Relaxed structures: CoPt4Ni2Cu

In CoPt4Ni2Cu, every Pt atom was replaced by Al, Rh, Pd or Au. Each began in the structure of CoPt4Ni2Cu, and the atoms and the lattice relaxed within its symmetry.

CoPt4Ni2Cu (P4mm), spin-polarized, relaxed in optPBE-vdW (VASP):
{"group": "P4mm", "cell": {"a": 2.741, "c": 14.614}, "sites": [["Co", "1a", 0, 0, 0], ["Cu", "1a", 0, 0, 0.7481], ["Ni", "1a", 0, 0, 0.2503], ["Ni", "1a", 0, 0, 0.4972], ["Pt", "1b", 0.5, 0.5, 0.1242], ["Pt", "1b", 0.5, 0.5, 0.374], ["Pt", "1b", 0.5, 0.5, 0.6199], ["Pt", "1b", 0.5, 0.5, 0.8774]]}

CoPt4Ni2Cu (P4mm), spin-polarized, relaxed in r2SCAN (our DFT code):
{"group": "P4mm", "cell": {"a": 2.712, "c": 14.436}, "sites": [["Co", "1a", 0, 0, 0.9991], ["Cu", "1a", 0, 0, 0.7471], ["Ni", "1a", 0, 0, 0.251], ["Ni", "1a", 0, 0, 0.4981], ["Pt", "1b", 0.5, 0.5, 0.1255], ["Pt", "1b", 0.5, 0.5, 0.3752], ["Pt", "1b", 0.5, 0.5, 0.6202], ["Pt", "1b", 0.5, 0.5, 0.875]]}

CoPt4Ni2Cu (P4mm), spin-polarized, relaxed in HSE06 (our DFT code) (doubtful):
{"group": "P4mm", "cell": {"a": 2.758, "c": 14.437}, "sites": [["Co", "1a", 0, 0, 0.9983], ["Cu", "1a", 0, 0, 0.7462], ["Ni", "1a", 0, 0, 0.2507], ["Ni", "1a", 0, 0, 0.4992], ["Pt", "1b", 0.5, 0.5, 0.1281], ["Pt", "1b", 0.5, 0.5, 0.3745], ["Pt", "1b", 0.5, 0.5, 0.6213], ["Pt", "1b", 0.5, 0.5, 0.8727]]}

CoAl4Ni2Cu (P4mm), spin-polarized, relaxed in HSE06 (our DFT code):
{"group": "P4mm", "cell": {"a": 2.882, "c": 11.666}, "sites": [["Al", "1b", 0.5, 0.5, 0.1243], ["Al", "1b", 0.5, 0.5, 0.3707], ["Al", "1b", 0.5, 0.5, 0.6125], ["Al", "1b", 0.5, 0.5, 0.8878], ["Co", "1a", 0, 0, 0.0039], ["Cu", "1a", 0, 0, 0.7514], ["Ni", "1a", 0, 0, 0.2485], ["Ni", "1a", 0, 0, 0.492]]}

CoRh4Ni2Cu (P4mm), spin-polarized, relaxed in r2SCAN (our DFT code) (doubtful):
{"group": "P4mm", "cell": {"a": 2.645, "c": 14.419}, "sites": [["Co", "1a", 0, 0, 0.9992], ["Cu", "1a", 0, 0, 0.7487], ["Ni", "1a", 0, 0, 0.2491], ["Ni", "1a", 0, 0, 0.4985], ["Rh", "1b", 0.5, 0.5, 0.124], ["Rh", "1b", 0.5, 0.5, 0.373], ["Rh", "1b", 0.5, 0.5, 0.6207], ["Rh", "1b", 0.5, 0.5, 0.8778]]}

CoRh4Ni2Cu (P4mm), spin-polarized, relaxed in HSE06 (our DFT code) (doubtful):
{"group": "P4mm", "cell": {"a": 2.667, "c": 14.48}, "sites": [["Co", "1a", 0, 0, 0.9992], ["Cu", "1a", 0, 0, 0.7484], ["Ni", "1a", 0, 0, 0.249], ["Ni", "1a", 0, 0, 0.4988], ["Rh", "1b", 0.5, 0.5, 0.1258], ["Rh", "1b", 0.5, 0.5, 0.3728], ["Rh", "1b", 0.5, 0.5, 0.6196], ["Rh", "1b", 0.5, 0.5, 0.8775]]}

CoPd4Ni2Cu (P4mm), spin-polarized, relaxed in r2SCAN (our DFT code):
{"group": "P4mm", "cell": {"a": 2.695, "c": 14.376}, "sites": [["Co", "1a", 0, 0, 0.999], ["Cu", "1a", 0, 0, 0.7469], ["Ni", "1a", 0, 0, 0.2514], ["Ni", "1a", 0, 0, 0.4979], ["Pd", "1b", 0.5, 0.5, 0.1258], ["Pd", "1b", 0.5, 0.5, 0.3751], ["Pd", "1b", 0.5, 0.5, 0.6207], ["Pd", "1b", 0.5, 0.5, 0.8743]]}

CoAu4Ni2Cu (P4mm), spin-polarized, unstable to distortion according to a learned potential, relaxed in optPBE-vdW (VASP):
{"group": "P4mm", "cell": {"a": 2.882, "c": 14.256}, "sites": [["Au", "1b", 0.5, 0.5, 0.1271], ["Au", "1b", 0.5, 0.5, 0.3735], ["Au", "1b", 0.5, 0.5, 0.6194], ["Au", "1b", 0.5, 0.5, 0.8756], ["Co", "1a", 0, 0, 0.0024], ["Cu", "1a", 0, 0, 0.7468], ["Ni", "1a", 0, 0, 0.2501], ["Ni", "1a", 0, 0, 0.4962]]}

CoAu4Ni2Cu (P4mm), spin-polarized, unstable to distortion according to a learned potential, relaxed in r2SCAN (our DFT code) (doubtful):
{"group": "P4mm", "cell": {"a": 2.824, "c": 14.339}, "sites": [["Au", "1b", 0.5, 0.5, 0.1288], ["Au", "1b", 0.5, 0.5, 0.3746], ["Au", "1b", 0.5, 0.5, 0.6196], ["Au", "1b", 0.5, 0.5, 0.8725], ["Co", "1a", 0, 0, 0.0015], ["Cu", "1a", 0, 0, 0.745], ["Ni", "1a", 0, 0, 0.2527], ["Ni", "1a", 0, 0, 0.4963]]}

CoRh4Ni2Cu (P4mm), held on the lattice of CoPt4Ni2Cu, spin-polarized, relaxed in PBEsol (our DFT code):
{"group": "P4mm", "cell": {"a": 2.69, "c": 14.347}, "sites": [["Co", "1a", 0, 0, 0.0009], ["Cu", "1a", 0, 0, 0.7485], ["Ni", "1a", 0, 0, 0.2495], ["Ni", "1a", 0, 0, 0.4963], ["Rh", "1b", 0.5, 0.5, 0.1253], ["Rh", "1b", 0.5, 0.5, 0.3724], ["Rh", "1b", 0.5, 0.5, 0.6176], ["Rh", "1b", 0.5, 0.5, 0.8806]]}

CoRh4Ni2Cu (P4mm), held on the lattice of CoPt4Ni2Cu, spin-polarized, relaxed in r2SCAN (our DFT code) (doubtful):
{"group": "P4mm", "cell": {"a": 2.712, "c": 14.436}, "sites": [["Co", "1a", 0, 0, 0.9992], ["Cu", "1a", 0, 0, 0.7488], ["Ni", "1a", 0, 0, 0.2492], ["Ni", "1a", 0, 0, 0.4987], ["Rh", "1b", 0.5, 0.5, 0.1239], ["Rh", "1b", 0.5, 0.5, 0.3726], ["Rh", "1b", 0.5, 0.5, 0.6204], ["Rh", "1b", 0.5, 0.5, 0.8784]]}

CoRh4Ni2Cu (P4mm), held on the lattice of CoPt4Ni2Cu, spin-polarized, relaxed in HSE06 (our DFT code) (doubtful):
{"group": "P4mm", "cell": {"a": 2.756, "c": 14.453}, "sites": [["Co", "1a", 0, 0, 0.9999], ["Cu", "1a", 0, 0, 0.7481], ["Ni", "1a", 0, 0, 0.2493], ["Ni", "1a", 0, 0, 0.4989], ["Rh", "1b", 0.5, 0.5, 0.1263], ["Rh", "1b", 0.5, 0.5, 0.3731], ["Rh", "1b", 0.5, 0.5, 0.618], ["Rh", "1b", 0.5, 0.5, 0.8775]]}
